Relaxed structures from a DFT study of Nb(N(CH3)2) adsorbed on Si-terminated NbSi2(10-12)

They can include metastable forms and reference structures, such as a clean host or a free molecule. Learned potentials proposed many of the starting structures, and made any amorphous part.

A slab (C2H6NNb28Si60), relaxed in rev-vdW-DF2 with the first 45 atoms held:
97
Lattice="14.3393 0 0 -4.658 10.7008 0 0 0 25" pbc="T T F"
Si 10.837 1.617 6
Si 6.56 2.243 6.037
Si -0.275 5.184 6
Si 9.787 5.81 6.037
Si 2.952 8.751 6
Si -1.325 9.377 6.037
Si 13.782 0.504 6.487
Si 2.67 4.071 6.487
Si 5.897 7.638 6.487
Nb 8.364 0.541 6.881
Si 4.105 1.081 6.863
Nb 11.592 4.108 6.881
Si 7.332 4.648 6.863
Nb 0.479 7.674 6.881
Si 10.559 8.215 6.863
Nb 0.284 2.986 7.313
Nb 3.511 6.553 7.313
Nb 6.738 10.12 7.313
Nb 1.702 0.082 7.744
Nb 4.929 3.648 7.744
Nb 8.156 7.215 7.744
Si 9.119 3.031 7.763
Si -1.993 6.598 7.763
Si 1.234 10.165 7.763
Si 12.238 1.901 8.138
Si 1.126 5.468 8.138
Si 4.353 9.035 8.138
Si 6.803 2.023 8.588
Si 2.526 2.649 8.626
Si 10.03 5.59 8.588
Si 5.753 6.216 8.626
Si -1.082 9.157 8.588
Si 8.981 9.783 8.626
Si 9.748 0.911 9.076
Si -1.364 4.478 9.076
Si 1.863 8.045 9.076
Nb 4.331 0.947 9.47
Si 0.071 1.487 9.451
Nb 7.558 4.514 9.47
Si 3.298 5.054 9.451
Nb 10.785 8.081 9.47
Si 6.525 8.621 9.451
Nb 10.589 3.393 9.901
Nb -0.523 6.96 9.901
Nb 2.704 10.526 9.901
Nb 12.001 0.493 10.321
Si 5.09 3.419 10.319
Nb 0.894 4.07 10.324
Si 8.316 6.986 10.318
Nb 4.123 7.602 10.301
Si -2.807 10.557 10.322
Si 8.221 2.303 10.731
Si 11.45 5.867 10.718
Si 0.314 9.425 10.706
Si 12.835 3.071 11.18
Si 5.965 5.984 11.23
Si 1.72 6.604 11.168
Si 4.957 10.199 11.172
Si 2.721 2.429 11.262
Si 9.183 9.566 11.264
Si 5.717 1.319 11.709
Si 8.924 4.888 11.721
Si -2.182 8.456 11.708
Nb 0.306 1.383 12.048
Nb 3.553 4.95 12.038
Nb 6.767 8.514 12.027
Si 2.511 9.006 11.977
Si 10.44 1.909 12.218
Si -0.651 5.481 12.251
Nb 3.357 0.201 12.421
Nb 6.574 3.767 12.41
Nb 9.811 7.335 12.409
Si 12.243 0.281 12.948
Nb 7.947 0.839 12.882
Nb 11.18 4.454 12.873
Si 4.362 7.454 12.942
Nb 0.095 8.047 12.895
Si 1.162 3.87 12.955
Si 4.198 2.641 13.211
Si 7.389 6.219 13.201
Si -3.676 9.775 13.22
Si 12.871 2.678 13.589
Si 8.9 3.284 13.616
Si 1.91 6.355 13.588
Si -2.201 6.871 13.613
Si 5.062 9.798 13.591
Si 0.913 10.423 13.699
Nb 2.768 8.842 14.559
H 5.562 8.178 16.319
N 3.474 8.331 16.341
H 1.364 8.362 16.561
C 4.72 8.039 17.01
C 2.282 8.147 17.159
H 4.735 6.993 17.373
H 2.185 7.105 17.517
H 4.867 8.7 17.885
H 2.266 8.834 18.024

A slab (C2H6NNb28Si60), relaxed in rev-vdW-DF2 with the first 45 atoms held:
97
Lattice="14.3393 0 0 -4.658 10.7008 0 0 0 25" pbc="T T F"
Si 10.837 1.617 6
Si 6.56 2.243 6.037
Si -0.275 5.184 6
Si 9.787 5.81 6.037
Si 2.952 8.751 6
Si -1.325 9.377 6.037
Si 13.782 0.504 6.487
Si 2.67 4.071 6.487
Si 5.897 7.638 6.487
Nb 8.364 0.541 6.881
Si 4.105 1.081 6.863
Nb 11.592 4.108 6.881
Si 7.332 4.648 6.863
Nb 0.479 7.674 6.881
Si 10.559 8.215 6.863
Nb 0.284 2.986 7.313
Nb 3.511 6.553 7.313
Nb 6.738 10.12 7.313
Nb 1.702 0.082 7.744
Nb 4.929 3.648 7.744
Nb 8.156 7.215 7.744
Si 9.119 3.031 7.763
Si -1.993 6.598 7.763
Si 1.234 10.165 7.763
Si 12.238 1.901 8.138
Si 1.126 5.468 8.138
Si 4.353 9.035 8.138
Si 6.803 2.023 8.588
Si 2.526 2.649 8.626
Si 10.03 5.59 8.588
Si 5.753 6.216 8.626
Si -1.082 9.157 8.588
Si 8.981 9.783 8.626
Si 9.748 0.911 9.076
Si -1.364 4.478 9.076
Si 1.863 8.045 9.076
Nb 4.331 0.947 9.47
Si 0.071 1.487 9.451
Nb 7.558 4.514 9.47
Si 3.298 5.054 9.451
Nb 10.785 8.081 9.47
Si 6.525 8.621 9.451
Nb 10.589 3.393 9.901
Nb -0.523 6.96 9.901
Nb 2.704 10.526 9.901
Nb 12.001 0.493 10.321
Si 5.09 3.418 10.319
Nb 0.894 4.07 10.325
Si 8.316 6.986 10.318
Nb 4.123 7.602 10.3
Si -2.807 10.557 10.323
Si 8.221 2.303 10.731
Si 11.45 5.867 10.718
Si 0.315 9.425 10.707
Si 12.835 3.071 11.18
Si 5.965 5.984 11.23
Si 1.72 6.604 11.168
Si 4.957 10.199 11.172
Si 2.721 2.429 11.262
Si 9.183 9.566 11.264
Si 5.717 1.319 11.71
Si 8.924 4.888 11.721
Si -2.182 8.456 11.708
Nb 0.306 1.383 12.048
Nb 3.553 4.95 12.038
Nb 6.768 8.514 12.027
Si 2.512 9.006 11.977
Si 10.44 1.909 12.218
Si -0.651 5.481 12.25
Nb 3.357 0.201 12.421
Nb 6.574 3.767 12.41
Nb 9.811 7.335 12.409
Si 12.244 0.281 12.948
Nb 7.947 0.839 12.882
Nb 11.18 4.454 12.873
Si 4.362 7.453 12.941
Nb 0.094 8.047 12.895
Si 1.162 3.869 12.955
Si 4.197 2.641 13.211
Si 7.389 6.22 13.201
Si -3.676 9.775 13.22
Si 12.87 2.676 13.589
Si 8.9 3.284 13.615
Si 1.908 6.353 13.587
Si -2.201 6.871 13.613
Si 5.061 9.798 13.591
Si 0.915 10.422 13.699
Nb 2.769 8.839 14.558
H 5.562 8.103 16.287
N 3.479 8.31 16.333
H 1.374 8.388 16.576
C 4.726 7.986 16.988
C 2.292 8.152 17.164
H 4.717 6.94 17.351
H 2.177 7.112 17.522
H 4.9 8.643 17.861
H 2.303 8.838 18.029

A slab (C2H6NNb28Si60), relaxed in rev-vdW-DF2 with the first 45 atoms held:
97
Lattice="14.3393 0 0 -4.658 10.7008 0 0 0 25" pbc="T T F"
Si 10.837 1.617 6
Si 6.56 2.243 6.037
Si -0.275 5.184 6
Si 9.787 5.81 6.037
Si 2.952 8.751 6
Si -1.325 9.377 6.037
Si 13.782 0.504 6.487
Si 2.67 4.071 6.487
Si 5.897 7.638 6.487
Nb 8.364 0.541 6.881
Si 4.105 1.081 6.863
Nb 11.592 4.108 6.881
Si 7.332 4.648 6.863
Nb 0.479 7.674 6.881
Si 10.559 8.215 6.863
Nb 0.284 2.986 7.313
Nb 3.511 6.553 7.313
Nb 6.738 10.12 7.313
Nb 1.702 0.082 7.744
Nb 4.929 3.648 7.744
Nb 8.156 7.215 7.744
Si 9.119 3.031 7.763
Si -1.993 6.598 7.763
Si 1.234 10.165 7.763
Si 12.238 1.901 8.138
Si 1.126 5.468 8.138
Si 4.353 9.035 8.138
Si 6.803 2.023 8.588
Si 2.526 2.649 8.626
Si 10.03 5.59 8.588
Si 5.753 6.216 8.626
Si -1.082 9.157 8.588
Si 8.981 9.783 8.626
Si 9.748 0.911 9.076
Si -1.364 4.478 9.076
Si 1.863 8.045 9.076
Nb 4.331 0.947 9.47
Si 0.071 1.487 9.451
Nb 7.558 4.514 9.47
Si 3.298 5.054 9.451
Nb 10.785 8.081 9.47
Si 6.525 8.621 9.451
Nb 10.589 3.393 9.901
Nb -0.523 6.96 9.901
Nb 2.704 10.526 9.901
Si 5.074 3.418 10.323
Nb 0.885 4.058 10.311
Si 8.313 6.992 10.331
Si -2.792 10.549 10.317
Nb 12.006 0.485 10.394
Nb 4.129 7.649 10.398
Si 8.17 2.306 10.718
Si 11.44 5.866 10.725
Si 0.293 9.438 10.708
Si 6.011 5.971 11.143
Si 9.265 9.53 11.134
Si 2.747 2.433 11.232
Si 12.851 3.077 11.182
Si 1.739 6.655 11.215
Si 4.937 10.202 11.222
Si 5.672 1.338 11.717
Si 8.93 4.881 11.719
Si -2.18 8.436 11.695
Nb 0.363 1.382 12.019
Si 10.351 2.068 12.019
Nb 3.528 4.927 12.038
Nb 6.774 8.528 12.049
Si 2.422 9.045 12.118
Si -0.658 5.453 12.224
Nb 3.327 0.2 12.414
Nb 6.558 3.778 12.422
Nb 9.787 7.344 12.429
Nb 7.907 0.854 12.863
Si 1.163 3.757 12.948
Nb 11.173 4.439 12.886
Nb 0.051 8.012 12.877
Si 8.231 10.522 13.113
Si 4.15 2.615 13.236
Si 4.867 6.843 13.184
Si 7.373 6.211 13.263
Si -3.678 9.758 13.265
Si 12.662 2.329 13.469
Si 4.442 9.115 13.517
Si 1.621 6.094 13.584
Si -2.223 6.851 13.605
Si 0.974 10.425 13.613
Si 8.869 3.267 13.679
Nb 10.551 0.462 13.921
N 10.677 0.713 15.886
H 6.588 9.372 15.902
H 10.196 2.738 16.178
C 6.426 10.21 16.602
C 10.486 1.853 16.759
H 7.373 10.379 17.148
H 11.42 2.085 17.305
H 5.65 9.901 17.326
H 9.697 1.645 17.506

A slab (C2H6NNb28Si60), relaxed in rev-vdW-DF2 with the first 45 atoms held:
97
Lattice="14.3393 0 0 -4.658 10.7008 0 0 0 25" pbc="T T F"
Si 10.837 1.617 6
Si 6.56 2.243 6.037
Si -0.275 5.184 6
Si 9.787 5.81 6.037
Si 2.952 8.751 6
Si -1.325 9.377 6.037
Si 13.782 0.504 6.487
Si 2.67 4.071 6.487
Si 5.897 7.638 6.487
Nb 8.364 0.541 6.881
Si 4.105 1.081 6.863
Nb 11.592 4.108 6.881
Si 7.332 4.648 6.863
Nb 0.479 7.674 6.881
Si 10.559 8.215 6.863
Nb 0.284 2.986 7.313
Nb 3.511 6.553 7.313
Nb 6.738 10.12 7.313
Nb 1.702 0.082 7.744
Nb 4.929 3.648 7.744
Nb 8.156 7.215 7.744
Si 9.119 3.031 7.763
Si -1.993 6.598 7.763
Si 1.234 10.165 7.763
Si 12.238 1.901 8.138
Si 1.126 5.468 8.138
Si 4.353 9.035 8.138
Si 6.803 2.023 8.588
Si 2.526 2.649 8.626
Si 10.03 5.59 8.588
Si 5.753 6.216 8.626
Si -1.082 9.157 8.588
Si 8.981 9.783 8.626
Si 9.748 0.911 9.076
Si -1.364 4.478 9.076
Si 1.863 8.045 9.076
Nb 4.331 0.947 9.47
Si 0.071 1.487 9.451
Nb 7.558 4.514 9.47
Si 3.298 5.054 9.451
Nb 10.785 8.081 9.47
Si 6.525 8.621 9.451
Nb 10.589 3.393 9.901
Nb -0.523 6.96 9.901
Nb 2.704 10.526 9.901
Nb 12.008 0.468 10.3
Si 5.078 3.423 10.323
Nb 0.889 4.061 10.321
Si 8.317 6.985 10.319
Nb 4.121 7.637 10.324
Si -2.796 10.553 10.318
Si 8.2 2.291 10.707
Si 11.448 5.87 10.731
Si 0.338 9.434 10.719
Si 12.843 3.065 11.172
Si 1.723 6.638 11.18
Si 9.192 9.551 11.23
Si 4.947 10.171 11.168
Si 2.729 2.432 11.264
Si 5.948 5.996 11.262
Si 5.704 1.322 11.708
Si 8.944 4.885 11.71
Si -2.188 8.455 11.721
Nb 0.313 1.381 12.027
Si 10.397 1.872 11.977
Nb 3.533 4.95 12.047
Nb 6.78 8.517 12.038
Si -0.672 5.476 12.218
Si 2.576 9.048 12.25
Nb 3.357 0.201 12.409
Nb 6.584 3.768 12.421
Nb 9.801 7.334 12.41
Si 12.247 0.319 12.941
Nb 7.98 0.913 12.896
Si 1.131 3.847 12.948
Nb 11.174 4.406 12.882
Nb 0.068 8.021 12.873
Si 4.389 7.436 12.955
Si 4.209 2.641 13.219
Si 7.424 6.208 13.211
Si -3.723 9.786 13.201
Si 12.945 2.663 13.591
Si 1.757 6.242 13.589
Si -2.212 6.85 13.615
Si 5.135 9.918 13.587
Si 1.026 10.438 13.612
Si 8.799 3.289 13.7
Nb 10.653 1.704 14.559
H 13.452 1.009 16.284
N 11.364 1.168 16.332
H 9.258 1.2 16.579
C 12.617 0.856 16.981
C 10.181 0.971 17.161
H 7.974 10.503 17.317
H 5.431 10.624 17.5
H 12.774 1.495 17.87
H 10.181 1.641 18.039

A slab (C2H6NNb28Si60), relaxed in rev-vdW-DF2 with the first 45 atoms held:
97
Lattice="14.3393 0 0 -4.658 10.7008 0 0 0 25" pbc="T T F"
Si 10.837 1.617 6
Si 6.56 2.243 6.037
Si -0.275 5.184 6
Si 9.787 5.81 6.037
Si 2.952 8.751 6
Si -1.325 9.377 6.037
Si 13.782 0.504 6.487
Si 2.67 4.071 6.487
Si 5.897 7.638 6.487
Nb 8.364 0.541 6.881
Si 4.105 1.081 6.863
Nb 11.592 4.108 6.881
Si 7.332 4.648 6.863
Nb 0.479 7.674 6.881
Si 10.559 8.215 6.863
Nb 0.284 2.986 7.313
Nb 3.511 6.553 7.313
Nb 6.738 10.12 7.313
Nb 1.702 0.082 7.744
Nb 4.929 3.648 7.744
Nb 8.156 7.215 7.744
Si 9.119 3.031 7.763
Si -1.993 6.598 7.763
Si 1.234 10.165 7.763
Si 12.238 1.901 8.138
Si 1.126 5.468 8.138
Si 4.353 9.035 8.138
Si 6.803 2.023 8.588
Si 2.526 2.649 8.626
Si 10.03 5.59 8.588
Si 5.753 6.216 8.626
Si -1.082 9.157 8.588
Si 8.981 9.783 8.626
Si 9.748 0.911 9.076
Si -1.364 4.478 9.076
Si 1.863 8.045 9.076
Nb 4.331 0.947 9.47
Si 0.071 1.487 9.451
Nb 7.558 4.514 9.47
Si 3.298 5.054 9.451
Nb 10.785 8.081 9.47
Si 6.525 8.621 9.451
Nb 10.589 3.393 9.901
Nb -0.523 6.96 9.901
Nb 2.704 10.526 9.901
Nb 12.009 0.466 10.286
Si 5.078 3.422 10.324
Nb 0.889 4.064 10.323
Si 8.318 6.987 10.317
Nb 4.123 7.647 10.339
Si -2.801 10.558 10.326
Si 8.201 2.295 10.714
Si 11.451 5.873 10.723
Si 0.34 9.434 10.717
Si 12.841 3.087 11.215
Si 1.723 6.646 11.184
Si 9.187 9.556 11.235
Si 4.95 10.181 11.157
Si 2.721 2.429 11.26
Si 5.945 5.993 11.257
Si 5.723 1.324 11.712
Si 8.946 4.887 11.713
Si -2.184 8.461 11.721
Si 10.411 1.863 11.973
Nb 3.536 4.956 12.046
Nb 6.774 8.507 12.027
Nb 0.299 1.384 12.055
Si -0.667 5.468 12.221
Si 2.57 9.031 12.232
Nb 3.374 0.204 12.409
Nb 6.587 3.766 12.426
Nb 9.807 7.337 12.404
Si 12.184 0.277 12.907
Nb 8.053 0.915 12.884
Nb 11.179 4.43 12.876
Nb 0.073 8.024 12.875
Si 1.155 3.813 12.955
Si 4.388 7.436 12.98
Si 4.199 2.65 13.206
Si 7.423 6.212 13.202
Si -3.716 9.784 13.201
Si 1.711 6.194 13.585
Si -2.206 6.851 13.609
Si 1.059 10.431 13.605
Si 12.83 2.582 13.66
Si 8.809 3.35 13.727
Si 5.134 9.802 13.707
Nb 10.48 1.576 14.466
H 7.679 9.572 15.302
N 5.649 10.185 15.476
C 6.862 9.556 16.037
H 3.621 10.514 16.02
H 6.662 8.504 16.306
C 4.537 10.086 16.45
H 4.343 9.029 16.709
H 7.186 10.093 16.945
H 4.791 10.627 17.377
